Relaxed structures from a DFT study of the etch step *Rh + *O → RhO(g) (the Rh is an adatom, and takes O from the terrace) on Rh(111) with 1.0 O per nm² on its terrace

They can include metastable forms and reference structures, such as a clean host or a free molecule. Learned potentials proposed many of the starting structures, and made any amorphous part.

A slab (1 O and 65 Rh atoms), relaxed in r2SCAN+rVV10 with the first 32 atoms held:
66
Lattice="10.7142 0 0 -5.3571 9.2788 0 0 0 20" pbc="T T F"
Rh 0 1.546 6
Rh 2.679 1.546 6
Rh 5.357 1.546 6
Rh 8.036 1.546 6
Rh -1.339 3.866 6
Rh 1.339 3.866 6
Rh 4.018 3.866 6
Rh 6.696 3.866 6
Rh -2.679 6.186 6
Rh 0 6.186 6
Rh 2.679 6.186 6
Rh 5.357 6.186 6
Rh -4.018 8.506 6
Rh -1.339 8.506 6
Rh 1.339 8.506 6
Rh 4.018 8.506 6
Rh 1.339 0.773 8.187
Rh 4.018 0.773 8.187
Rh 6.696 0.773 8.187
Rh 9.375 0.773 8.187
Rh 0 3.093 8.187
Rh 2.679 3.093 8.187
Rh 5.357 3.093 8.187
Rh 8.036 3.093 8.187
Rh -1.339 5.413 8.187
Rh 1.339 5.413 8.187
Rh 4.018 5.413 8.187
Rh 6.696 5.413 8.187
Rh -2.679 7.732 8.187
Rh 0 7.732 8.187
Rh 2.679 7.732 8.187
Rh 5.357 7.732 8.187
Rh 2.678 0.003 10.331
Rh 10.71 0.001 10.335
Rh 1.341 2.327 10.341
Rh 4.013 2.327 10.339
Rh 6.699 2.322 10.328
Rh -2.679 4.641 10.328
Rh 0.006 4.64 10.34
Rh 2.677 4.641 10.321
Rh 5.351 4.642 10.341
Rh -1.335 6.954 10.327
Rh 4.013 6.957 10.343
Rh 0.001 9.276 10.333
Rh 2.681 9.278 10.328
Rh -1.339 2.338 10.354
Rh -4.011 6.948 10.356
Rh 1.328 6.944 10.363
Rh 2.67 1.534 12.5
Rh 5.367 1.537 12.49
Rh -0.006 1.554 12.493
Rh 8.039 1.554 12.491
Rh 1.349 3.825 12.515
Rh 4.072 3.837 12.52
Rh 6.662 3.838 12.489
Rh 5.369 6.188 12.507
Rh 2.675 6.253 12.518
Rh -4.009 8.5 12.489
Rh 1.328 8.509 12.491
Rh 4.024 8.518 12.493
Rh -1.342 8.561 12.486
Rh -1.346 3.847 12.576
Rh -2.697 6.203 12.574
Rh 0.013 6.202 12.593
O -1.356 5.417 13.797
Rh 2.716 4.657 14.388

A slab (1 O and 65 Rh atoms), relaxed in r2SCAN+rVV10 with the first 32 atoms held:
66
Lattice="10.7142 0 0 -5.3571 9.2788 0 0 0 20" pbc="T T F"
Rh 0 1.546 6
Rh 2.679 1.546 6
Rh 5.357 1.546 6
Rh 8.036 1.546 6
Rh -1.339 3.866 6
Rh 1.339 3.866 6
Rh 4.018 3.866 6
Rh 6.696 3.866 6
Rh -2.679 6.186 6
Rh 0 6.186 6
Rh 2.679 6.186 6
Rh 5.357 6.186 6
Rh -4.018 8.506 6
Rh -1.339 8.506 6
Rh 1.339 8.506 6
Rh 4.018 8.506 6
Rh 1.339 0.773 8.187
Rh 4.018 0.773 8.187
Rh 6.696 0.773 8.187
Rh 9.375 0.773 8.187
Rh 0 3.093 8.187
Rh 2.679 3.093 8.187
Rh 5.357 3.093 8.187
Rh 8.036 3.093 8.187
Rh -1.339 5.413 8.187
Rh 1.339 5.413 8.187
Rh 4.018 5.413 8.187
Rh 6.696 5.413 8.187
Rh -2.679 7.732 8.187
Rh 0 7.732 8.187
Rh 2.679 7.732 8.187
Rh 5.357 7.732 8.187
Rh 0.004 0.012 10.346
Rh 2.673 0.013 10.347
Rh 5.355 0.005 10.337
Rh 8.037 0.005 10.334
Rh -1.334 2.317 10.348
Rh 1.342 2.319 10.309
Rh 4.01 2.32 10.343
Rh 6.693 2.319 10.335
Rh 0.006 4.63 10.342
Rh 5.355 4.635 10.322
Rh 8.036 4.634 10.33
Rh -1.338 6.961 10.333
Rh 1.34 6.958 10.328
Rh 4.018 6.959 10.339
Rh 6.692 6.964 10.326
Rh 2.678 4.625 10.357
Rh 5.352 1.514 12.537
Rh 8.04 1.54 12.509
Rh -1.381 3.891 12.483
Rh 4.05 3.902 12.527
Rh 6.719 3.887 12.524
Rh -2.677 6.185 12.482
Rh 0.004 6.187 12.488
Rh 2.672 6.183 12.493
Rh 5.356 6.202 12.498
Rh -4.016 8.459 12.484
Rh -1.335 8.511 12.492
Rh 1.335 8.505 12.489
Rh 4.012 8.507 12.493
Rh -0.035 1.527 12.572
Rh 2.704 1.528 12.593
Rh 1.337 3.906 12.572
O 1.322 2.326 13.76
Rh 5.394 3.084 14.437

A slab (1 O and 65 Rh atoms, net moment 0.1 μB), relaxed in r2SCAN+rVV10 with the first 32 atoms held:
66
Lattice="10.7142 0 0 -5.3571 9.2788 0 0 0 20" pbc="T T F"
Rh 0 1.546 6
Rh 2.679 1.546 6
Rh 5.357 1.546 6
Rh 8.036 1.546 6
Rh -1.339 3.866 6
Rh 1.339 3.866 6
Rh 4.018 3.866 6
Rh 6.696 3.866 6
Rh -2.679 6.186 6
Rh 0 6.186 6
Rh 2.679 6.186 6
Rh 5.357 6.186 6
Rh -4.018 8.506 6
Rh -1.339 8.506 6
Rh 1.339 8.506 6
Rh 4.018 8.506 6
Rh 1.339 0.773 8.187
Rh 4.018 0.773 8.187
Rh 6.696 0.773 8.187
Rh 9.375 0.773 8.187
Rh 0 3.093 8.187
Rh 2.679 3.093 8.187
Rh 5.357 3.093 8.187
Rh 8.036 3.093 8.187
Rh -1.339 5.413 8.187
Rh 1.339 5.413 8.187
Rh 4.018 5.413 8.187
Rh 6.696 5.413 8.187
Rh -2.679 7.732 8.187
Rh 0 7.732 8.187
Rh 2.679 7.732 8.187
Rh 5.357 7.732 8.187
Rh 5.355 0.007 10.342
Rh 8.037 0.005 10.342
Rh 1.342 2.318 10.312
Rh 6.694 2.319 10.341
Rh 0.005 4.63 10.35
Rh 5.356 4.636 10.329
Rh 8.034 4.635 10.336
Rh -4.021 6.963 10.336
Rh -1.338 6.962 10.342
Rh 1.341 6.958 10.336
Rh 4.018 6.959 10.347
Rh 0.005 0.01 10.353
Rh 2.673 0.012 10.354
Rh -1.335 2.318 10.355
Rh 4.011 2.319 10.35
Rh 2.68 4.625 10.361
Rh 5.354 1.501 12.543
Rh 8.039 1.541 12.515
Rh -1.376 3.891 12.49
Rh 4.038 3.909 12.535
Rh 6.729 3.893 12.538
Rh -2.674 6.187 12.494
Rh 0.004 6.186 12.498
Rh 2.671 6.183 12.501
Rh 5.356 6.199 12.508
Rh -4.016 8.462 12.493
Rh -1.335 8.51 12.5
Rh 1.335 8.503 12.499
Rh 4.014 8.51 12.502
Rh -0.036 1.528 12.577
Rh 2.703 1.529 12.594
Rh 1.339 3.905 12.574
O 1.321 2.325 13.764
Rh 5.389 3.082 14.438

A slab (1 O and 65 Rh atoms), relaxed in r2SCAN+rVV10 with the first 32 atoms held:
66
Lattice="10.7142 0 0 -5.3571 9.2788 0 0 0 20" pbc="T T F"
Rh 0 1.546 6
Rh 2.679 1.546 6
Rh 5.357 1.546 6
Rh 8.036 1.546 6
Rh -1.339 3.866 6
Rh 1.339 3.866 6
Rh 4.018 3.866 6
Rh 6.696 3.866 6
Rh -2.679 6.186 6
Rh 0 6.186 6
Rh 2.679 6.186 6
Rh 5.357 6.186 6
Rh -4.018 8.506 6
Rh -1.339 8.506 6
Rh 1.339 8.506 6
Rh 4.018 8.506 6
Rh 1.339 0.773 8.187
Rh 4.018 0.773 8.187
Rh 6.696 0.773 8.187
Rh 9.375 0.773 8.187
Rh 0 3.093 8.187
Rh 2.679 3.093 8.187
Rh 5.357 3.093 8.187
Rh 8.036 3.093 8.187
Rh -1.339 5.413 8.187
Rh 1.339 5.413 8.187
Rh 4.018 5.413 8.187
Rh 6.696 5.413 8.187
Rh -2.679 7.732 8.187
Rh 0 7.732 8.187
Rh 2.679 7.732 8.187
Rh 5.357 7.732 8.187
Rh 2.682 0.011 10.336
Rh 1.34 2.328 10.333
Rh 4.021 2.326 10.342
Rh 6.698 2.314 10.327
Rh 9.371 2.319 10.332
Rh -2.677 4.639 10.327
Rh 2.675 4.645 10.338
Rh 5.353 4.647 10.329
Rh 0.009 4.655 10.347
Rh -1.33 6.958 10.34
Rh 1.343 6.953 10.319
Rh 6.692 6.957 10.334
Rh 0.007 9.269 10.346
Rh 2.673 9.265 10.344
Rh 5.351 9.277 10.327
Rh 3.999 6.949 10.36
Rh -0.013 1.523 12.491
Rh 5.377 1.52 12.499
Rh 8.033 1.537 12.493
Rh 2.682 1.574 12.53
Rh 1.244 3.793 12.493
Rh 4.118 3.825 12.483
Rh -1.358 3.871 12.491
Rh 6.712 3.864 12.487
Rh -2.676 6.186 12.49
Rh 5.366 6.183 12.497
Rh -4.016 8.503 12.485
Rh -1.384 8.53 12.482
Rh 4.058 8.512 12.489
Rh -0.046 6.176 12.57
Rh 1.346 8.525 12.569
Rh 2.718 6.131 12.667
O 1.307 6.973 13.778
Rh 2.686 4.072 14.396

A slab (1 O and 65 Rh atoms, net moment 0.1 μB), relaxed in r2SCAN+rVV10 with the first 32 atoms held:
66
Lattice="10.7142 0 0 -5.3571 9.2788 0 0 0 20" pbc="T T F"
Rh 0 1.546 6
Rh 2.679 1.546 6
Rh 5.357 1.546 6
Rh 8.036 1.546 6
Rh -1.339 3.866 6
Rh 1.339 3.866 6
Rh 4.018 3.866 6
Rh 6.696 3.866 6
Rh -2.679 6.186 6
Rh 0 6.186 6
Rh 2.679 6.186 6
Rh 5.357 6.186 6
Rh -4.018 8.506 6
Rh -1.339 8.506 6
Rh 1.339 8.506 6
Rh 4.018 8.506 6
Rh 1.339 0.773 8.187
Rh 4.018 0.773 8.187
Rh 6.696 0.773 8.187
Rh 9.375 0.773 8.187
Rh 0 3.093 8.187
Rh 2.679 3.093 8.187
Rh 5.357 3.093 8.187
Rh 8.036 3.093 8.187
Rh -1.339 5.413 8.187
Rh 1.339 5.413 8.187
Rh 4.018 5.413 8.187
Rh 6.696 5.413 8.187
Rh -2.679 7.732 8.187
Rh 0 7.732 8.187
Rh 2.679 7.732 8.187
Rh 5.357 7.732 8.187
Rh 2.681 0.004 10.337
Rh 10.709 0.001 10.336
Rh -1.339 2.319 10.347
Rh 1.341 2.323 10.329
Rh 4.017 2.322 10.342
Rh 6.693 2.315 10.342
Rh -2.677 4.638 10.336
Rh 5.351 4.637 10.342
Rh -1.329 6.959 10.35
Rh 1.342 6.958 10.312
Rh 6.695 6.957 10.342
Rh 0.013 4.646 10.361
Rh 2.675 4.646 10.35
Rh 4.005 6.957 10.354
Rh 0.004 9.275 10.355
Rh 2.673 9.27 10.353
Rh -0.011 1.541 12.508
Rh 2.674 1.506 12.539
Rh 5.364 1.545 12.516
Rh 8.031 1.547 12.502
Rh 1.309 3.829 12.535
Rh -1.341 3.873 12.501
Rh 4.058 3.89 12.542
Rh 6.697 3.871 12.499
Rh -2.677 6.181 12.499
Rh 5.355 6.18 12.5
Rh -4.016 8.502 12.494
Rh -1.379 8.525 12.49
Rh 4.056 8.525 12.493
Rh -0.034 6.167 12.574
Rh 2.706 6.173 12.595
Rh 1.338 8.545 12.577
O 1.325 6.972 13.764
Rh 2.696 3.083 14.438

A slab (1 O and 65 Rh atoms, net moment 4 μB), relaxed in r2SCAN+rVV10 with the first 32 atoms held:
66
Lattice="10.7142 0 0 -5.3571 9.2788 0 0 0 20" pbc="T T F"
Rh 0 1.546 6
Rh 2.679 1.546 6
Rh 5.357 1.546 6
Rh 8.036 1.546 6
Rh -1.339 3.866 6
Rh 1.339 3.866 6
Rh 4.018 3.866 6
Rh 6.696 3.866 6
Rh -2.679 6.186 6
Rh 0 6.186 6
Rh 2.679 6.186 6
Rh 5.357 6.186 6
Rh -4.018 8.506 6
Rh -1.339 8.506 6
Rh 1.339 8.506 6
Rh 4.018 8.506 6
Rh 1.339 0.773 8.187
Rh 4.018 0.773 8.187
Rh 6.696 0.773 8.187
Rh 9.375 0.773 8.187
Rh 0 3.093 8.187
Rh 2.679 3.093 8.187
Rh 5.357 3.093 8.187
Rh 8.036 3.093 8.187
Rh -1.339 5.413 8.187
Rh 1.339 5.413 8.187
Rh 4.018 5.413 8.187
Rh 6.696 5.413 8.187
Rh -2.679 7.732 8.187
Rh 0 7.732 8.187
Rh 2.679 7.732 8.187
Rh 5.357 7.732 8.187
Rh 2.678 0.003 10.338
Rh 8.037 0 10.335
Rh 10.711 0.001 10.341
Rh 1.34 2.326 10.345
Rh 4.014 2.325 10.343
Rh 6.698 2.322 10.334
Rh -2.678 4.64 10.331
Rh 0.005 4.64 10.341
Rh 2.677 4.641 10.328
Rh 5.353 4.642 10.345
Rh -1.336 6.956 10.331
Rh 4.014 6.958 10.346
Rh 0 9.277 10.34
Rh -1.34 2.336 10.358
Rh -4.011 6.949 10.361
Rh 1.328 6.946 10.366
Rh 2.671 1.536 12.504
Rh 5.366 1.537 12.497
Rh -0.007 1.553 12.498
Rh 8.039 1.555 12.496
Rh 1.342 3.821 12.519
Rh 4.074 3.835 12.522
Rh 6.663 3.84 12.495
Rh 5.367 6.188 12.51
Rh 2.675 6.256 12.521
Rh -4.011 8.499 12.496
Rh 1.328 8.509 12.496
Rh 4.024 8.518 12.5
Rh -1.342 8.558 12.494
Rh -1.347 3.845 12.578
Rh -2.699 6.202 12.577
Rh 0.014 6.202 12.594
O -1.355 5.416 13.798
Rh 2.709 4.653 14.392

A molecule (1 O and 1 Rh atoms, net moment 3 μB), relaxed in r2SCAN+rVV10:
2
pbc="F F F"
Rh 0.834 0.03 0.131
O -0.834 -0.03 -0.131

A slab (1 O and 65 Rh atoms, net moment 0.9 μB), relaxed in r2SCAN+rVV10 with the first 32 atoms held:
66
Lattice="10.7142 0 0 -5.3571 9.2788 0 0 0 20" pbc="T T F"
Rh 0 1.546 6
Rh 2.679 1.546 6
Rh 5.357 1.546 6
Rh 8.036 1.546 6
Rh -1.339 3.866 6
Rh 1.339 3.866 6
Rh 4.018 3.866 6
Rh 6.696 3.866 6
Rh -2.679 6.186 6
Rh 0 6.186 6
Rh 2.679 6.186 6
Rh 5.357 6.186 6
Rh -4.018 8.506 6
Rh -1.339 8.506 6
Rh 1.339 8.506 6
Rh 4.018 8.506 6
Rh 1.339 0.773 8.187
Rh 4.018 0.773 8.187
Rh 6.696 0.773 8.187
Rh 9.375 0.773 8.187
Rh 0 3.093 8.187
Rh 2.679 3.093 8.187
Rh 5.357 3.093 8.187
Rh 8.036 3.093 8.187
Rh -1.339 5.413 8.187
Rh 1.339 5.413 8.187
Rh 4.018 5.413 8.187
Rh 6.696 5.413 8.187
Rh -2.679 7.732 8.187
Rh 0 7.732 8.187
Rh 2.679 7.732 8.187
Rh 5.357 7.732 8.187
Rh 2.682 0.002 10.342
Rh 10.703 0.01 10.333
Rh 1.33 2.34 10.349
Rh 4.016 2.32 10.345
Rh 6.691 2.314 10.342
Rh 9.364 2.322 10.346
Rh 2.68 4.642 10.336
Rh 5.354 4.634 10.342
Rh 8.033 4.638 10.343
Rh 1.347 6.954 10.327
Rh 4.018 6.963 10.331
Rh 6.694 6.961 10.332
Rh -0.001 4.656 10.363
Rh -1.331 6.956 10.353
Rh 0.005 9.27 10.356
Rh 2.655 9.266 10.37
Rh 8.014 1.525 12.505
Rh -0.009 1.553 12.5
Rh 2.661 1.557 12.5
Rh 5.35 1.555 12.506
Rh 1.332 3.85 12.542
Rh 4.022 3.847 12.519
Rh -1.36 3.858 12.507
Rh 6.692 3.858 12.504
Rh -2.726 6.184 12.495
Rh 2.77 6.176 12.473
Rh 5.365 6.19 12.493
Rh -4.035 8.515 12.492
Rh -1.397 8.54 12.496
Rh 4.027 8.509 12.492
Rh -0.083 6.188 12.566
Rh 1.341 8.478 12.623
O 0.566 7.278 14.092
Rh 1.529 5.634 14.486

A slab (1 O and 65 Rh atoms, net moment 0.7 μB), relaxed in r2SCAN+rVV10 with the first 32 atoms held:
66
Lattice="10.7142 0 0 -5.3571 9.2788 0 0 0 20" pbc="T T F"
Rh 0 1.546 6
Rh 2.679 1.546 6
Rh 5.357 1.546 6
Rh 8.036 1.546 6
Rh -1.339 3.866 6
Rh 1.339 3.866 6
Rh 4.018 3.866 6
Rh 6.696 3.866 6
Rh -2.679 6.186 6
Rh 0 6.186 6
Rh 2.679 6.186 6
Rh 5.357 6.186 6
Rh -4.018 8.506 6
Rh -1.339 8.506 6
Rh 1.339 8.506 6
Rh 4.018 8.506 6
Rh 1.339 0.773 8.187
Rh 4.018 0.773 8.187
Rh 6.696 0.773 8.187
Rh 9.375 0.773 8.187
Rh 0 3.093 8.187
Rh 2.679 3.093 8.187
Rh 5.357 3.093 8.187
Rh 8.036 3.093 8.187
Rh -1.339 5.413 8.187
Rh 1.339 5.413 8.187
Rh 4.018 5.413 8.187
Rh 6.696 5.413 8.187
Rh -2.679 7.732 8.187
Rh 0 7.732 8.187
Rh 2.679 7.732 8.187
Rh 5.357 7.732 8.187
Rh 1.342 2.319 10.346
Rh 4.015 2.319 10.346
Rh 6.696 2.315 10.337
Rh 9.376 2.315 10.337
Rh 0.008 4.639 10.34
Rh 5.349 4.638 10.34
Rh 8.036 4.637 10.338
Rh -1.329 6.954 10.339
Rh 6.686 6.954 10.339
Rh -2.678 9.277 10.333
Rh 0.003 9.271 10.34
Rh 2.679 9.275 10.337
Rh 5.355 9.27 10.34
Rh 2.678 4.643 10.355
Rh 1.359 6.944 10.368
Rh 3.998 6.944 10.368
Rh -0.006 1.526 12.505
Rh 2.678 1.541 12.522
Rh 5.363 1.526 12.505
Rh 8.036 1.546 12.498
Rh 1.271 3.817 12.518
Rh 4.086 3.816 12.518
Rh -1.347 3.863 12.493
Rh 6.704 3.863 12.494
Rh -2.679 6.185 12.496
Rh -0.018 6.182 12.493
Rh 5.375 6.181 12.494
Rh -4.011 8.502 12.495
Rh -1.346 8.502 12.496
Rh 1.331 8.52 12.497
Rh 4.026 8.52 12.498
Rh 2.679 6.248 12.654
Rh 2.679 3.979 14.526
O 2.679 5.812 14.502

A slab (1 O and 65 Rh atoms, net moment 2.7 μB), relaxed in r2SCAN+rVV10 with the first 32 atoms held:
66
Lattice="10.7142 0 0 -5.3571 9.2788 0 0 0 20" pbc="T T F"
Rh 0 1.546 6
Rh 2.679 1.546 6
Rh 5.357 1.546 6
Rh 8.036 1.546 6
Rh -1.339 3.866 6
Rh 1.339 3.866 6
Rh 4.018 3.866 6
Rh 6.696 3.866 6
Rh -2.679 6.186 6
Rh 0 6.186 6
Rh 2.679 6.186 6
Rh 5.357 6.186 6
Rh -4.018 8.506 6
Rh -1.339 8.506 6
Rh 1.339 8.506 6
Rh 4.018 8.506 6
Rh 1.339 0.773 8.187
Rh 4.018 0.773 8.187
Rh 6.696 0.773 8.187
Rh 9.375 0.773 8.187
Rh 0 3.093 8.187
Rh 2.679 3.093 8.187
Rh 5.357 3.093 8.187
Rh 8.036 3.093 8.187
Rh -1.339 5.413 8.187
Rh 1.339 5.413 8.187
Rh 4.018 5.413 8.187
Rh 6.696 5.413 8.187
Rh -2.679 7.732 8.187
Rh 0 7.732 8.187
Rh 2.679 7.732 8.187
Rh 5.357 7.732 8.187
Rh 0.001 0.001 10.341
Rh 2.678 0.003 10.342
Rh 5.353 0.002 10.343
Rh 8.034 0.006 10.339
Rh 1.342 2.318 10.342
Rh 4.015 2.318 10.329
Rh 9.371 2.318 10.343
Rh -0.005 4.638 10.338
Rh 2.679 4.635 10.342
Rh -1.343 6.955 10.338
Rh 1.34 6.96 10.335
Rh 4.022 6.955 10.339
Rh 6.693 6.957 10.343
Rh 6.691 2.333 10.371
Rh 5.366 4.628 10.371
Rh 8.021 4.631 10.363
Rh 0.011 1.545 12.501
Rh 2.679 1.546 12.531
Rh 5.366 1.492 12.499
Rh 8.059 1.527 12.504
Rh -1.325 3.867 12.497
Rh 1.327 3.869 12.5
Rh 3.975 3.902 12.499
Rh -2.67 6.197 12.497
Rh 0 6.186 12.496
Rh 2.672 6.189 12.493
Rh 5.352 6.216 12.504
Rh -4.014 8.516 12.501
Rh -1.343 8.493 12.5
Rh 1.338 8.499 12.493
Rh 4.019 8.506 12.497
Rh 6.722 3.88 12.63
Rh 4.75 2.743 14.545
O 6.331 3.657 14.491
